Relaxed structures from a DFT study of Ga on Sn's site in SnO2 (P42/mnm)

They can include metastable forms and reference structures, such as a clean host or a free molecule. Learned potentials proposed many of the starting structures, and made any amorphous part.

A periodic cell (GaO80Sn39, charge +1, net moment 2 μB), relaxed in HSEsol:
120
Lattice="9.4363 -4.7181 -6.3447 -4.7181 -9.4363 6.3447 -9.4363 4.7181 -6.3447" pbc="T T T"
O 0.907 -0.924 -11.098
O 1.434 -3.276 -9.516
O -1.467 -1.452 -9.498
Sn -0.007 -0.013 -9.513
O -3.254 1.459 -9.527
O -3.786 -5.647 -7.92
O -0.937 -3.819 -7.91
O 3.801 -3.805 -7.935
Sn -2.389 -2.384 -7.909
Sn 2.352 -2.364 -7.93
O -3.813 -0.919 -7.926
O 0.902 -0.93 -7.927
O -5.639 0.915 -7.929
O -3.257 -8.011 -6.344
O -1.428 -6.186 -6.345
O 3.292 -6.173 -6.345
Ga -4.529 -4.909 -6.345
Sn 0.015 -4.747 -6.345
Sn 4.719 -4.701 -6.345
O -3.383 -3.32 -6.345
O 1.444 -3.29 -6.344
O 6.185 -3.259 -6.345
O -1.471 -1.458 -6.345
O -6.164 -1.446 -6.345
Sn -4.711 0.013 -6.345
Sn -0.008 -0.01 -6.345
O -3.269 1.449 -6.344
O -8.01 1.452 -6.345
Sn -9.429 4.711 -6.345
O -5.62 -8.515 -4.76
O -0.889 -8.525 -4.75
Sn -7.039 -7.06 -4.777
Sn -2.345 -7.099 -4.756
Sn 2.383 -7.089 -4.752
Sn 7.059 -7.055 -4.753
O -3.786 -5.647 -4.769
O 5.626 -5.621 -4.756
O -5.616 -3.817 -4.828
O -0.937 -3.819 -4.779
O 3.801 -3.805 -4.755
Sn -2.389 -2.384 -4.78
Sn 2.352 -2.364 -4.759
Sn -7.148 -2.28 -4.765
O -8.561 -0.872 -4.766
O -3.813 -0.918 -4.763
O 0.902 -0.93 -4.762
O -5.639 0.915 -4.76
Sn -7.081 2.361 -4.758
O 3.827 -8.539 -4.733
O 0.926 -5.647 -4.743
O -1.44 -10.886 -3.168
Sn 0.014 -9.455 -3.17
Sn 4.796 -9.51 -3.198
O -3.27 -8.005 -3.167
O 6.119 -7.988 -3.154
O -1.447 -6.166 -3.168
O -6.151 -6.13 -3.187
Sn -9.422 -4.737 -3.175
Sn -0.024 -4.702 -3.186
Sn 4.73 -4.7 -3.168
O -7.956 -3.292 -3.199
O -3.317 -3.269 -3.191
O 1.434 -3.276 -3.173
O -6.142 -1.461 -3.199
O -1.467 -1.452 -3.191
O -10.883 -1.447 -3.177
Sn -9.46 0.016 -3.158
Sn -4.706 0.018 -3.176
Sn -0.007 -0.013 -3.176
O -3.254 1.459 -3.162
O 1.48 -8.01 -3.145
O 3.295 -6.179 -3.146
Sn -4.641 -4.792 -3.146
Sn 2.397 -11.778 -1.567
O 0.943 -10.349 -1.58
O -5.628 -8.516 -1.586
O -0.885 -8.528 -1.585
Sn -7.069 -7.075 -1.588
Sn -2.339 -7.107 -1.58
Sn 2.289 -6.998 -1.579
O -3.775 -5.659 -1.554
O -8.505 -5.634 -1.588
O 0.875 -5.59 -1.578
O -10.326 -3.807 -1.594
O -5.61 -3.821 -1.611
O -0.955 -3.789 -1.604
Sn -11.781 -2.381 -1.589
Sn -7.054 -2.371 -1.593
Sn 2.355 -2.357 -1.587
Sn -2.377 -2.337 -1.591
O -8.51 -0.929 -1.601
O -3.81 -0.903 -1.588
O 0.907 -0.924 -1.591
O 3.82 -8.535 -1.516
O -1.442 -10.889 0
O 3.334 -10.791 0
Sn 0.01 -9.457 0
O -3.253 -8.028 0
O 1.461 -7.991 0
O -10.878 -6.161 0
O -6.154 -6.16 0
O -1.43 -6.174 0
Sn -9.424 -4.722 0
Sn -4.719 -4.71 0
Sn -0.058 -4.667 0
O -7.965 -3.287 0
O -3.282 -3.263 0
O -1.451 -1.437 0
O 0.943 -10.349 1.581
O -5.628 -8.516 1.586
O -0.885 -8.528 1.585
Sn -7.069 -7.075 1.588
Sn -2.339 -7.107 1.58
O -3.775 -5.659 1.555
O -8.505 -5.634 1.588
O -0.955 -3.789 1.604
O -1.44 -10.886 3.169
O -3.27 -8.005 3.168
O -6.151 -6.13 3.187
O -5.62 -8.515 4.76

A periodic cell (GaO80Sn39, net moment 1 μB), relaxed in HSEsol:
120
Lattice="9.4363 -4.7181 -6.3447 -4.7181 -9.4363 6.3447 -9.4363 4.7181 -6.3447" pbc="T T T"
O 0.93 -0.93 -11.098
O 1.452 -3.281 -9.522
O -1.451 -1.429 -9.51
Sn 0.007 -0.01 -9.522
O -3.257 1.451 -9.511
O 3.815 -3.809 -7.95
O -3.801 -5.63 -7.929
O -0.929 -3.785 -7.934
Sn 2.371 -2.373 -7.936
Sn -2.385 -2.325 -7.919
O -3.817 -0.886 -7.854
O 0.931 -0.912 -7.938
O -5.605 0.902 -7.856
O -3.263 -7.999 -6.344
O -1.443 -6.165 -6.344
O 3.273 -6.164 -6.344
Sn -4.719 -4.712 -6.344
Sn -0.019 -4.698 -6.344
Sn 4.715 -4.723 -6.344
O -3.264 -3.287 -6.344
O 1.447 -3.274 -6.344
O 6.161 -3.282 -6.344
O -6.191 -1.457 -6.344
O -1.416 -1.448 -6.344
Ga -4.851 -0.13 -6.344
Sn 0.024 -0.016 -6.344
O -3.325 1.387 -6.344
O -8.012 1.452 -6.344
Sn -9.413 4.699 -6.344
O -5.622 -8.525 -4.762
O 3.787 -8.53 -4.759
Sn -7.074 -7.089 -4.77
Sn -2.361 -7.074 -4.757
Sn 2.353 -7.065 -4.754
Sn 7.073 -7.059 -4.756
O -3.801 -5.63 -4.759
O 0.904 -5.627 -4.761
O -5.637 -3.8 -4.76
O -0.929 -3.785 -4.755
Sn -7.087 -2.356 -4.763
Sn 2.371 -2.373 -4.753
Sn -2.385 -2.325 -4.77
O -8.542 -0.917 -4.754
O -3.817 -0.886 -4.834
O 0.931 -0.912 -4.751
O -5.605 0.902 -4.833
Sn -7.048 2.329 -4.769
O -0.909 -8.519 -4.749
O 5.629 -5.621 -4.738
O 3.815 -3.809 -4.739
O -1.429 -10.894 -3.178
Sn 0.002 -9.446 -3.17
Sn 4.73 -9.415 -3.166
O -3.283 -7.989 -3.169
O 1.443 -8.003 -3.175
O 6.155 -7.971 -3.169
O -1.452 -6.157 -3.172
O 3.27 -6.162 -3.165
O -6.142 -6.148 -3.201
Sn -9.435 -4.728 -3.174
Sn -4.706 -4.697 -3.178
Sn -0.011 -4.705 -3.174
O -7.993 -3.285 -3.169
O -3.281 -3.253 -3.175
O 1.452 -3.281 -3.167
O -10.889 -1.439 -3.172
O -6.166 -1.444 -3.179
O -1.451 -1.429 -3.179
Sn -9.447 0.013 -3.17
Sn -4.714 0.004 -3.234
Sn 0.007 -0.01 -3.167
O -3.257 1.451 -3.178
Sn 4.722 -4.714 -3.11
Sn 2.362 -11.807 -1.574
O 0.918 -10.361 -1.587
O -5.652 -8.528 -1.569
O -0.923 -8.529 -1.588
O 3.799 -8.519 -1.584
Sn -2.359 -7.075 -1.587
Sn 2.35 -7.074 -1.581
Sn -7.031 -7.041 -1.634
O -8.521 -5.663 -1.565
O -3.816 -5.635 -1.585
O 0.895 -5.635 -1.59
O -10.345 -3.801 -1.595
O -5.649 -3.812 -1.585
O -0.931 -3.796 -1.586
Sn -11.797 -2.356 -1.587
Sn 2.388 -2.39 -1.575
Sn -7.084 -2.347 -1.59
Sn -2.364 -2.341 -1.588
O -8.533 -0.909 -1.583
O -3.807 -0.903 -1.606
O 0.93 -0.93 -1.591
O -1.441 -10.888 0
O 3.278 -10.883 0
Sn -0.003 -9.442 0
O -3.279 -7.99 0
O 1.428 -8.002 0
O -6.174 -6.18 0
O -1.453 -6.158 0
O -10.888 -6.138 0
Sn -9.447 -4.702 0
Sn -4.717 -4.705 0
Sn -0.008 -4.712 0
O -7.993 -3.274 0
O -3.285 -3.257 0
O -1.446 -1.435 0
O 0.918 -10.361 1.587
O -5.651 -8.528 1.569
O -0.923 -8.529 1.589
Sn -2.359 -7.075 1.587
Sn -7.031 -7.041 1.634
O -8.521 -5.664 1.566
O -3.816 -5.635 1.585
O -0.931 -3.796 1.587
O -1.429 -10.894 3.179
O -3.283 -7.989 3.17
O -6.142 -6.148 3.202
O -5.622 -8.525 4.763

A periodic cell (GaO80Sn39, charge -1), relaxed in HSEsol:
120
Lattice="9.4363 -4.7181 -6.3447 -4.7181 -9.4363 6.3447 -9.4363 4.7181 -6.3447" pbc="T T T"
O 0.915 -0.911 -11.102
O 1.427 -3.291 -9.522
O -1.442 -1.427 -9.516
O -3.274 1.445 -9.515
O -3.771 -5.66 -7.931
O -0.895 -3.78 -7.931
O 3.792 -3.812 -7.931
Sn -2.349 -2.358 -7.931
Sn 2.332 -2.379 -7.931
O -3.801 -0.915 -7.931
O 0.912 -0.909 -7.931
O -5.636 0.914 -7.931
Sn -4.688 -9.399 -6.351
O -3.262 -7.976 -6.394
O -1.456 -6.179 -6.394
Sn -0.03 -4.756 -6.351
Sn -4.679 -4.748 -6.364
O 3.288 -6.173 -6.341
Sn 4.718 -4.718 -6.344
O -3.263 -3.266 -6.341
O 1.427 -3.291 -6.339
O 6.149 -3.263 -6.341
O -6.162 -1.445 -6.346
O -1.442 -1.427 -6.345
Sn -4.718 0 -6.345
O -7.995 1.427 -6.345
O -3.274 1.445 -6.346
O -5.636 -8.506 -4.76
O -0.921 -8.524 -4.752
Sn -7.084 -7.063 -4.756
Sn -2.359 -7.077 -4.814
Sn 2.366 -7.091 -4.756
Sn 7.092 -7.069 -4.761
O -3.797 -5.63 -4.752
O 0.917 -5.648 -4.76
O 5.638 -5.629 -4.757
O -5.618 -3.808 -4.775
O -0.915 -3.808 -4.757
O 3.798 -3.807 -4.758
Sn -7.07 -2.373 -4.761
Sn -2.344 -2.351 -4.756
Sn 2.344 -2.368 -4.761
O -8.519 -0.93 -4.757
O -3.798 -0.911 -4.759
O 0.915 -0.911 -4.759
O -5.638 0.911 -4.759
Sn -7.092 2.35 -4.756
O 3.818 -8.526 -4.742
O -1.453 -10.894 -3.167
Sn 4.758 -9.466 -3.152
Sn -4.715 -9.419 -3.175
Sn -0.008 -9.446 -3.176
O -3.271 -7.984 -3.185
O 1.444 -8.004 -3.171
O 6.173 -7.984 -3.175
O -6.162 -6.151 -3.171
O -1.447 -6.17 -3.185
O 3.274 -6.163 -3.17
Sn -9.476 -4.689 -3.153
Sn -4.71 -4.708 -3.176
Sn -0.003 -4.735 -3.175
Sn 4.718 -4.718 -3.172
O -7.986 -3.28 -3.173
O -3.266 -3.261 -3.167
O 1.441 -3.291 -3.172
O -6.149 -1.455 -3.175
O -1.427 -1.427 -3.178
Sn -9.467 -0.037 -3.165
Sn -4.718 0 -3.173
O -3.288 1.455 -3.175
O -10.893 -1.461 -3.123
Sn 2.36 -11.794 -1.586
O 0.91 -10.356 -1.586
O -5.633 -8.504 -1.586
O -0.918 -8.528 -1.586
O 3.817 -8.524 -1.586
Sn -7.084 -7.061 -1.586
Sn -2.359 -7.077 -1.586
Sn 2.366 -7.094 -1.586
O 0.915 -5.65 -1.586
O -8.535 -5.63 -1.586
O -3.8 -5.627 -1.586
O -10.384 -3.776 -1.586
O -5.628 -3.799 -1.586
O -0.912 -3.809 -1.586
Ga -11.795 -2.359 -1.586
Sn -7.078 -2.361 -1.586
Sn 2.349 -2.361 -1.586
Sn -2.332 -2.34 -1.586
O -8.493 -0.903 -1.586
O -3.792 -0.906 -1.586
O 0.895 -0.938 -1.586
O -1.453 -10.894 -0.005
O 3.268 -10.874 0.001
Sn -4.715 -9.419 0.003
Sn -0.008 -9.446 0.004
O -3.271 -7.984 0.013
O 1.444 -8.004 -0.001
O -10.892 -6.171 0.003
O -6.162 -6.151 -0.001
O -1.447 -6.17 0.013
Sn -9.476 -4.689 -0.019
Sn -4.71 -4.708 0.004
Sn -0.003 -4.735 0.003
O -7.986 -3.28 0.001
O -3.266 -3.261 -0.005
O -1.427 -1.427 0.006
O 0.9 -10.347 1.603
O -5.636 -8.506 1.588
O -0.921 -8.524 1.58
Sn -7.084 -7.063 1.584
Sn -2.359 -7.077 1.642
O -8.536 -5.628 1.57
O -3.797 -5.63 1.58
O -0.915 -3.808 1.585
O -1.455 -10.889 3.169
Sn -4.688 -9.399 3.179
O -3.262 -7.976 3.222
O -6.169 -6.156 3.172
O -5.661 -8.533 4.759
